Relaxed point defects in Ti2Pt3AuAl14 (I4mm)

Each is one defect in a periodic cell, named by the atoms that it adds and removes. Nearby atoms may have rearranged, and its site needn't be the most stable one. Unless it was free, the lattice is the bulk crystal's, which may come from another functional.

One interstitial He atom (Al28Au2HePt6Ti4), relaxed in r2SCAN with the lattice free:
41
Lattice="-4.0842 4.0842 0 -10.2105 10.2105 -19.983 -14.3178 6.1032 -19.983" pbc="T T T"
Al -20.428 14.252 -33.157
Al -22.452 16.275 -33.157
Al -18.37 12.19 -29.849
Al -20.428 14.249 -29.849
Pt -20.424 16.279 -28.352
Al -18.389 12.189 -26.835
Al -20.43 14.229 -26.835
Pt -18.382 14.237 -25.268
Al -16.345 10.147 -23.868
Al -18.388 12.19 -23.868
Al -14.292 12.2 -23.868
Al -16.335 14.243 -23.868
Al -16.34 12.195 -21.96
Ti -14.298 10.153 -21.88
Al -14.304 8.106 -19.982
Al -16.344 10.146 -19.982
Al -12.251 10.159 -19.982
Al -14.291 12.199 -19.982
Ti -14.298 10.153 -18.077
Ti -10.202 10.164 -18.078
Al -12.256 8.111 -18.009
Al -12.244 12.206 -18.008
Al -12.268 6.063 -16.104
Al -14.303 8.099 -16.104
Al -10.208 8.123 -16.104
Al -12.244 10.158 -16.104
Pt -10.214 6.068 -14.704
Pt -10.202 10.164 -14.669
Al -8.186 6.073 -13.174
Al -10.209 8.096 -13.174
Au -8.171 4.026 -11.542
He -6.118 6.08 -11.548
Au -8.16 8.122 -11.541
Al -6.125 4.015 -9.866
Al -8.183 6.073 -9.866
Pt -6.118 6.08 -8.393
Al -6.123 4.034 -6.852
Al -8.164 6.074 -6.852
Pt -4.076 4.038 -5.283
Al -2.034 1.996 -1.978
Ti -4.076 4.038 -1.897
